Relaxed surfaces of GaInAsP (Pmm2)

Miller indices refer to the conventional cell with roughly a = 4.1 Å, b = 4.1 Å, c = 5.8 Å. A slab's termination, or an adsorbate's site, needn't be the most stable one. Unless it was free, the lattice is the bulk crystal's, which may come from another functional.

A (112) slab (7 As, 7 Ga, 7 In and 7 P atoms), relaxed in r2SCAN+rVV10 with the first 12 atoms held:
28
Lattice="5.741 0 0 -0.0374 8.1628 0 0 0 26.753" pbc="T T F"
Ga 2.889 2.12 11.308
As 1.445 4.104 11.251
P 1.463 0.194 11.421
In 2.871 6.269 11.374
Ga 0.037 0.102 13.348
As 4.334 2.085 13.292
In 0.019 4.25 13.415
P 4.315 6.338 13.461
As 1.482 0.066 15.332
Ga 2.889 6.246 15.389
In 2.908 2.231 15.455
P 1.463 4.319 15.502
As 1.34 8.143 6.896
P 1.184 4.236 7.177
In 2.538 2.17 7.654
Ga 2.414 6.14 7.726
In 0.1 0.134 9.226
Ga 0.004 4.122 9.235
As 4.329 6.134 9.208
P 4.346 2.199 9.401
As 4.363 6.197 17.373
P 4.4 2.313 17.517
Ga 0.09 4.228 17.484
In 0.095 0.209 17.579
Ga 2.59 2.237 18.997
In 2.477 6.279 19.133
P 1.491 0.328 19.73
As 1.195 4.097 19.694

A (100) slab (4 As, 4 Ga, 4 In and 4 P atoms), relaxed in r2SCAN+rVV10 with the first 8 atoms held:
16
Lattice="4.0727 0 0 0 5.8029 0 0 0 28.5018" pbc="T T F"
Ga 0 0.02 11.216
As 2.036 1.39 11.216
In 2.036 3.015 13.239
P 0 4.532 13.239
Ga 0 0.02 15.262
As 2.036 1.39 15.262
In 2.036 3.015 17.286
P 0 4.532 17.286
As 2.036 1.475 6.846
Ga 0 0.392 7.662
In 2.036 2.939 9.067
P 0 4.472 9.253
As 2.036 1.376 19.346
Ga 0 5.795 19.334
In 2.036 3.385 20.957
P 0 4.729 21.447

A (010) slab (4 As, 4 Ga, 4 In and 4 P atoms), relaxed in r2SCAN+rVV10 with the first 8 atoms held:
16
Lattice="4.0462 0 0 0 5.8029 0 0 0 28.5945" pbc="T T F"
In 2.023 2.788 11.243
As 0 4.413 11.243
P 2.023 1.271 13.279
Ga 0 5.783 13.279
In 2.023 2.788 15.315
As 0 4.413 15.315
P 2.023 1.271 17.352
Ga 0 5.783 17.352
As 0 4.607 6.947
In 2.023 3.189 7.631
Ga 0 5.738 9.137
P 2.023 1.242 9.206
As 0 4.372 19.363
In 2.023 2.741 19.466
Ga 0 0.346 21.011
P 2.023 1.393 21.653

A (110) slab (10 As, 10 Ga, 10 In and 10 P atoms), relaxed in r2SCAN+rVV10:
40
Lattice="5.741 0 0 0 11.6059 0 0 0 28.6922" pbc="T T F"
As 2.184 2.001 7.145
P 3.692 3.83 7.303
In 0.07 2.932 8.482
In 4.89 9.783 8.463
Ga 2.685 0.431 8.962
Ga 3.106 5.27 9.019
As 4.479 7.172 9.737
P 1.388 10.315 9.957
As 4.54 1.36 10.184
P 1.275 4.459 10.175
In 2.925 8.689 11.289
In 2.901 2.955 11.5
Ga 5.68 5.884 11.501
Ga 0.116 11.499 11.6
P 4.311 4.524 12.919
As 1.479 7.189 12.878
P 4.32 10.221 12.878
As 1.519 1.331 12.979
In 0.044 2.997 14.339
Ga 2.861 5.761 14.335
In 0.068 8.8 14.353
Ga 2.993 11.564 14.357
As 4.335 7.134 15.713
As 4.374 1.386 15.814
P 1.533 4.419 15.814
P 1.542 10.327 15.773
Ga 5.737 5.696 17.092
Ga 0.174 0.081 17.191
In 2.953 8.758 17.193
In 2.929 2.886 17.403
As 1.313 7.163 18.508
P 4.578 10.261 18.517
P 4.465 4.512 18.735
As 1.374 1.369 18.955
Ga 3.168 6.234 19.73
Ga 2.747 11.073 19.673
In 0.963 3.98 20.229
In 0.043 8.735 20.21
P 2.161 9.633 21.389
As 3.669 7.803 21.547

A (311) slab (9 As, 9 Ga, 9 In and 9 P atoms), relaxed in r2SCAN+rVV10 with the first 14 atoms held:
36
Lattice="7.0895 0 0 -0.0705 10.7884 0 0 0 25.2454" pbc="T T F"
Ga 2.356 6.115 10.574
P 3.639 10.651 10.921
In 1.228 9.914 11.219
As 2.308 3.84 11.494
Ga 0.016 3.025 11.824
P 1.3 7.561 12.171
In 5.978 6.824 12.469
As 7.057 0.75 12.744
Ga 4.695 10.723 13.074
P 6.05 4.471 13.421
In 3.638 3.733 13.72
As 4.647 8.448 13.995
Ga 2.356 7.633 14.325
P 3.71 1.38 14.672
P 3.357 10.001 7.238
As 2.635 1.447 7.469
In 1.534 8.43 7.905
P 1.588 5.963 8.292
Ga 0.48 1.384 8.568
In 6.364 5.408 8.992
As 6.821 9.917 8.973
Ga 4.48 9.312 9.243
P 6.106 2.946 9.61
In 3.602 2.173 9.859
As 4.633 6.969 10.121
In 1.242 0.819 15.086
As 2.218 5.318 15.241
Ga 6.965 4.497 15.654
P 1.304 9.161 15.802
In 6.054 8.324 16.358
Ga 5.17 1.124 16.496
As 0.097 2.367 16.858
In 3.696 6.194 17.199
P 6.166 5.955 17.312
Ga 3.006 8.76 17.369
As 4.87 10.096 18.042

A (131) slab (9 As, 9 Ga, 9 In and 9 P atoms), relaxed in r2SCAN+rVV10 with the first 14 atoms held:
36
Lattice="7.0743 0 0 0.1314 10.7579 0 0 0 25.3172" pbc="T T F"
As 5.9 3.037 10.608
Ga 0.148 9.226 10.94
P 5.006 10.079 11.288
In 6.076 5.433 11.588
As 3.586 6.109 11.865
Ga 4.776 1.541 12.196
P 2.561 2.394 12.545
In 3.762 8.505 12.845
As 1.272 9.181 13.121
Ga 2.462 4.613 13.453
P 0.246 5.466 13.802
In 1.316 0.82 14.101
As 5.9 1.495 14.378
Ga 0.148 7.685 14.709
P 4.609 0.926 7.354
As 3.447 7.544 7.816
Ga 6.576 10.394 7.837
In 5.992 7.782 8.077
P 2.418 3.981 8.533
Ga 4.373 2.77 8.729
In 3.687 9.917 8.973
As 1.152 0.027 9.435
Ga 2.575 6.106 9.582
P 0.318 6.986 10.053
In 1.356 2.484 10.262
P 5.025 8.59 15.157
In 6.114 3.861 15.427
As 3.55 4.566 15.717
Ga 4.979 0.094 16.074
P 2.706 0.724 16.311
In 3.313 7.114 16.274
Ga 2.088 2.901 16.772
As 0.935 7.536 17.11
In 1.042 10.094 17.391
P 7.081 3.13 17.713
As 6.149 0.984 18.156

A (210) slab (14 As, 14 Ga, 14 In and 14 P atoms), relaxed in r2SCAN+rVV10:
56
Lattice="9.0951 0 0 0 11.6059 0 0 0 27.0232" pbc="T T F"
P 5.277 1.943 7.348
As 6.666 3.82 7.772
As 7.03 10.145 7.775
Ga 0.148 10.992 7.933
In 3.095 2.454 8.397
In 1.983 9.136 8.354
P 0.859 6.965 8.826
Ga 5.728 0.205 8.99
P 0.929 1.334 9.04
Ga 5.574 5.216 9.415
In 8.07 8.52 9.648
In 8.114 2.9 9.804
As 3.759 10.385 9.792
As 3.388 4.467 9.986
Ga 1.653 6.041 10.808
P 6.325 7.003 10.767
P 6.456 1.326 10.929
Ga 1.853 11.602 10.863
In 4.503 8.621 11.587
As 9.043 10.174 11.594
In 4.539 2.79 11.736
As 9.045 4.483 11.662
Ga 7.22 5.777 12.636
P 2.687 7.154 12.607
Ga 7.329 11.591 12.647
P 2.697 1.306 12.651
In 0.877 2.878 13.508
In 0.876 8.681 13.515
As 5.455 10.216 13.451
As 5.393 4.413 13.572
P 8.161 1.351 14.416
Ga 3.519 5.788 14.376
P 8.151 7.109 14.372
Ga 3.628 11.58 14.387
In 6.309 8.593 15.287
In 6.345 2.818 15.436
As 1.805 4.371 15.43
As 1.803 10.286 15.361
P 4.392 7.129 16.094
Ga 0.1 0.238 16.215
Ga 8.995 5.799 16.161
P 4.523 1.2 16.256
As 7.46 10.27 17.037
As 7.089 4.582 17.232
In 2.733 8.703 17.22
In 2.778 2.717 17.376
Ga 5.274 11.019 17.609
Ga 5.12 6.008 18.033
P 0.824 7.137 17.983
P 0.894 1.162 18.197
In 7.753 8.257 18.626
In 8.865 3.333 18.669
Ga 1.605 5.189 19.091
As 3.818 4.342 19.248
As 4.182 9.623 19.251
P 5.571 7.746 19.675

A (120) slab (14 As, 14 Ga, 14 In and 14 P atoms), relaxed in r2SCAN+rVV10:
56
Lattice="9.0595 0 0 0 11.6059 0 0 0 27.0729" pbc="T T F"
As 3.661 9.471 7.253
Ga 8.943 0.564 7.869
P 2.013 1.369 7.924
P 2.386 7.581 7.914
In 6.993 2.329 8.349
In 5.885 8.986 8.416
As 8.165 4.596 8.696
As 8.151 10.113 8.948
Ga 3.374 11.362 8.973
Ga 3.571 6.295 9.402
In 0.896 2.89 9.71
P 5.345 1.068 9.816
In 0.952 8.468 9.848
P 5.629 7.083 10.053
As 2.725 4.455 10.756
Ga 7.376 5.578 10.769
Ga 7.229 11.521 10.832
As 2.582 10.182 10.941
P 9.039 1.308 11.646
In 4.534 2.73 11.586
P 0.022 6.993 11.694
In 4.47 8.62 11.807
As 6.315 4.358 12.592
Ga 1.823 5.775 12.65
Ga 1.71 0.003 12.678
As 6.347 10.175 12.675
P 3.578 1.269 13.468
In 8.077 2.703 13.538
In 8.164 8.506 13.535
P 3.603 7.072 13.605
As 0.834 4.372 14.398
Ga 5.471 5.806 14.395
Ga 5.358 11.578 14.423
As 0.867 10.161 14.481
In 2.711 2.818 15.266
P 7.159 1.19 15.379
P 7.202 7.111 15.427
In 2.647 8.533 15.487
As 4.599 4.379 16.132
Ga 9.012 5.719 16.241
As 4.457 10.258 16.317
Ga 8.864 11.381 16.304
P 1.552 1.28 17.02
In 6.229 2.665 17.225
P 1.836 6.871 17.257
In 6.286 8.693 17.363
Ga 3.61 0.492 17.671
As 8.09 4.311 18.125
Ga 3.807 5.559 18.1
As 8.076 10.399 18.377
In 1.296 3.183 18.656
In 0.188 8.132 18.724
P 5.168 7.172 19.149
P 4.795 1.778 19.159
Ga 7.298 6.367 19.204
As 3.52 3.668 19.82
